Relaxed structures from a DFT study of the gas-phase abstraction VCl4 + H → VCl3 + HCl

They can include metastable forms and fragments. Learned potentials proposed many of the starting structures.

The products' complex (4 Cl, 1 H and 1 V atoms, triplet), relaxed in ωB97X-D3(BJ):
6
pbc="F F F"
V 0.702 -0.088 0.016
Cl 1.322 -1.477 -1.533
Cl -1.552 0.547 -0.766
Cl -0.085 -0.906 1.897
Cl 1.699 1.841 0.071
H -2.086 0.083 0.316
